Relaxed structures from a DFT study of SiMe3Cl adsorbed on Si(110), with one H on each top Si atom

They can include metastable forms and reference structures, such as a clean host or a free molecule. Learned potentials proposed many of the starting structures, and made any amorphous part.

A slab (C3ClH33Si61), relaxed in r2SCAN+rVV10 with the first 24 atoms held:
98
Lattice="11.531 0 0 0 10.8715 0 0 0 31" pbc="T T F"
H 0 0.874 5
H 3.844 0.874 5
H 7.687 0.874 5
H 1.922 3.203 5
H 5.766 3.203 5
H 9.609 3.203 5
H 0 6.309 5
H 3.844 6.309 5
H 7.687 6.309 5
H 1.922 8.639 5
H 5.766 8.639 5
H 9.609 8.639 5
Si 0 0 6.214
Si 3.844 0 6.214
Si 7.687 0 6.214
Si 1.922 4.077 6.214
Si 5.766 4.077 6.214
Si 9.609 4.077 6.214
Si 0 5.436 6.214
Si 3.844 5.436 6.214
Si 7.687 5.436 6.214
Si 1.922 9.513 6.214
Si 5.766 9.513 6.214
Si 9.609 9.513 6.214
Si 0 1.358 8.128
Si 3.844 1.359 8.128
Si 7.687 1.359 8.13
Si 1.922 2.716 8.124
Si 5.766 2.718 8.13
Si 9.609 2.718 8.129
Si 0 6.796 8.129
Si 3.844 6.796 8.129
Si 7.687 6.795 8.129
Si 1.922 8.154 8.13
Si 5.766 8.154 8.128
Si 9.609 8.154 8.129
Si 1.923 4.08 10.036
Si 5.765 4.079 10.048
Si 9.61 4.079 10.047
Si 0.001 5.438 10.049
Si 3.844 5.439 10.049
Si 7.687 5.437 10.048
Si 5.766 9.51 10.049
Si 9.609 9.511 10.049
Si 0 10.869 10.046
Si 3.845 10.869 10.046
Si 7.687 10.87 10.049
Si 1.923 9.51 10.053
Si 1.923 2.72 11.948
Si 0 1.362 11.96
Si 3.845 1.362 11.96
Si 7.686 1.361 11.967
Si 5.766 2.722 11.969
Si 9.609 2.719 11.965
Si 0.003 6.793 11.974
Si 3.842 6.787 11.978
Si 7.687 6.793 11.971
Si 5.763 8.149 11.97
Si 1.925 8.156 11.98
Si 9.61 8.151 11.97
Si 3.85 0.002 13.874
Si 11.528 0 13.873
Si 1.924 4.072 13.863
Si 5.766 4.079 13.889
Si 9.607 4.082 13.878
Si 0.003 5.417 13.882
Si 3.842 5.418 13.894
Si 7.685 5.425 13.881
Si 1.924 9.535 13.89
Si 5.766 9.522 13.876
Si 9.61 9.523 13.876
Si 7.687 10.864 13.877
H 1.917 3.15 15.037
H 3.872 0.888 15.078
H 7.688 0.864 15.092
H 11.509 0.884 15.08
H 5.776 3.197 15.095
H 9.602 3.201 15.086
H 0.01 6.288 15.098
H 3.832 6.302 15.098
H 7.691 6.3 15.094
H 1.922 8.667 15.108
H 5.762 8.653 15.094
H 9.616 8.654 15.093
H 1.956 1.12 16.623
H 0.198 3.645 16.658
Cl 3.462 3.98 17.565
C 2.001 1.151 17.713
C 0.288 3.708 17.744
H 2.943 0.697 18.025
H 0.256 4.762 18.026
H 1.182 0.537 18.1
H 10.946 3.213 18.179
Si 1.853 2.896 18.336
C 1.994 2.972 20.189
H 2.936 2.541 20.529
H 1.947 4.003 20.544
H 1.177 2.416 20.657

A slab (C3ClH33Si61), relaxed in r2SCAN+rVV10 with the first 24 atoms held:
98
Lattice="11.531 0 0 0 10.8715 0 0 0 31" pbc="T T F"
H 0 0.874 5
H 3.844 0.874 5
H 7.687 0.874 5
H 1.922 3.203 5
H 5.766 3.203 5
H 9.609 3.203 5
H 0 6.309 5
H 3.844 6.309 5
H 7.687 6.309 5
H 1.922 8.639 5
H 5.766 8.639 5
H 9.609 8.639 5
Si 0 0 6.214
Si 3.844 0 6.214
Si 7.687 0 6.214
Si 1.922 4.077 6.214
Si 5.766 4.077 6.214
Si 9.609 4.077 6.214
Si 0 5.436 6.214
Si 3.844 5.436 6.214
Si 7.687 5.436 6.214
Si 1.922 9.513 6.214
Si 5.766 9.513 6.214
Si 9.609 9.513 6.214
Si 0 1.358 8.129
Si 3.844 1.359 8.129
Si 7.687 1.358 8.129
Si 1.922 2.716 8.125
Si 5.766 2.718 8.129
Si 9.609 2.717 8.129
Si 0 6.796 8.128
Si 3.844 6.796 8.128
Si 7.687 6.795 8.129
Si 1.922 8.154 8.129
Si 5.766 8.154 8.129
Si 9.609 8.154 8.129
Si 3.844 0 10.049
Si 7.686 -0.001 10.049
Si 1.923 4.079 10.039
Si 5.766 4.077 10.048
Si 9.609 4.077 10.048
Si 0 5.436 10.045
Si 3.845 5.436 10.046
Si 7.687 5.437 10.049
Si 1.923 9.511 10.05
Si 5.765 9.511 10.05
Si 9.609 9.512 10.049
Si 0.001 10.87 10.049
Si 0.002 1.361 11.966
Si 3.843 1.362 11.967
Si 7.685 1.359 11.968
Si 1.923 2.723 11.956
Si 5.765 2.721 11.969
Si 9.608 2.716 11.966
Si 0.001 6.795 11.965
Si 3.845 6.786 11.971
Si 7.687 6.794 11.971
Si 1.925 8.151 11.97
Si 5.763 8.152 11.97
Si 9.609 8.153 11.969
Si 1.923 4.081 13.871
Si 5.767 4.079 13.888
Si 9.607 4.081 13.877
Si 3.847 5.423 13.888
Si 7.686 5.425 13.882
Si 11.529 5.422 13.871
Si 1.923 9.523 13.878
Si 5.763 9.523 13.88
Si 9.611 9.524 13.878
Si 0.002 10.867 13.878
Si 3.843 10.87 13.882
Si 7.686 10.863 13.879
H 0.003 0.868 15.093
H 3.841 0.872 15.095
H 7.688 0.865 15.093
H 1.912 3.173 15.055
H 5.778 3.195 15.092
H 9.612 3.208 15.092
H 3.851 6.318 15.083
H 7.692 6.299 15.095
H 11.518 6.301 15.082
H 1.921 8.652 15.094
H 5.761 8.651 15.095
H 9.614 8.651 15.093
H 1.882 6.616 16.607
H 0.352 3.933 16.758
Cl 3.669 3.928 17.512
C 1.969 6.609 17.695
C 0.491 3.915 17.84
H 2.878 7.152 17.962
H 1.113 7.154 18.102
H 0.558 2.871 18.152
H 11.13 4.35 18.299
Si 2.004 4.87 18.348
C 2.236 4.835 20.192
H 3.151 5.354 20.483
H 2.298 3.81 20.561
H 1.396 5.325 20.692

A slab (C3ClH33Si61), relaxed in r2SCAN+rVV10 with the first 24 atoms held:
98
Lattice="11.531 0 0 0 10.8715 0 0 0 31" pbc="T T F"
H 0 0.874 5
H 3.844 0.874 5
H 7.687 0.874 5
H 1.922 3.203 5
H 5.766 3.203 5
H 9.609 3.203 5
H 0 6.309 5
H 3.844 6.309 5
H 7.687 6.309 5
H 1.922 8.639 5
H 5.766 8.639 5
H 9.609 8.639 5
Si 0 0 6.214
Si 3.844 0 6.214
Si 7.687 0 6.214
Si 1.922 4.077 6.214
Si 5.766 4.077 6.214
Si 9.609 4.077 6.214
Si 0 5.436 6.214
Si 3.844 5.436 6.214
Si 7.687 5.436 6.214
Si 1.922 9.513 6.214
Si 5.766 9.513 6.214
Si 9.609 9.513 6.214
Si 0.001 1.36 8.128
Si 3.844 1.36 8.129
Si 7.688 1.359 8.129
Si 1.922 2.718 8.129
Si 5.766 2.718 8.129
Si 9.61 2.717 8.129
Si 0 6.794 8.129
Si 3.844 6.794 8.129
Si 7.688 6.796 8.125
Si 1.922 8.154 8.129
Si 5.765 8.154 8.128
Si 9.61 8.154 8.128
Si 0.001 0.002 10.048
Si 3.844 0.002 10.048
Si 7.688 0.002 10.049
Si 1.922 4.076 10.049
Si 0 5.434 10.049
Si 3.845 5.434 10.049
Si 7.688 5.434 10.04
Si 1.922 9.514 10.048
Si 5.766 9.515 10.045
Si 9.61 9.515 10.045
Si 5.767 4.074 10.05
Si 9.609 4.074 10.05
Si 7.688 6.8 11.95
Si 7.688 1.348 11.979
Si 0 1.358 11.971
Si 3.845 1.358 11.971
Si 1.923 2.718 11.97
Si 5.769 2.714 11.972
Si 9.607 2.715 11.972
Si 0 6.797 11.965
Si 3.845 6.797 11.966
Si 1.923 8.154 11.968
Si 5.766 8.158 11.964
Si 9.61 8.158 11.963
Si 1.923 4.088 13.879
Si 5.766 4.09 13.879
Si 9.61 4.09 13.88
Si 0.001 5.431 13.878
Si 3.844 5.431 13.878
Si 7.688 5.432 13.854
Si 1.923 9.52 13.879
Si 5.765 9.513 13.883
Si 9.612 9.512 13.883
Si -0.001 10.86 13.88
Si 3.846 10.86 13.88
Si 7.689 10.853 13.897
H 7.688 6.33 15.048
H -0.001 0.862 15.093
H 3.846 0.863 15.093
H 7.689 0.872 15.096
H 1.922 3.217 15.094
H 5.777 3.225 15.1
H 9.599 3.225 15.1
H 0.003 6.306 15.091
H 3.843 6.306 15.092
H 1.923 8.645 15.092
H 5.744 8.622 15.082
H 9.633 8.62 15.079
H 6.108 6.722 16.691
H 9.284 6.697 16.691
Cl 7.723 9.535 17.527
C 9.239 6.746 17.78
C 6.149 6.778 17.78
H 5.263 7.317 18.121
H 10.136 7.261 18.13
H 9.264 5.722 18.164
H 6.098 5.759 18.172
Si 7.703 7.619 18.358
C 7.705 7.832 20.205
H 6.829 8.39 20.537
H 8.595 8.37 20.538
H 7.694 6.857 20.701
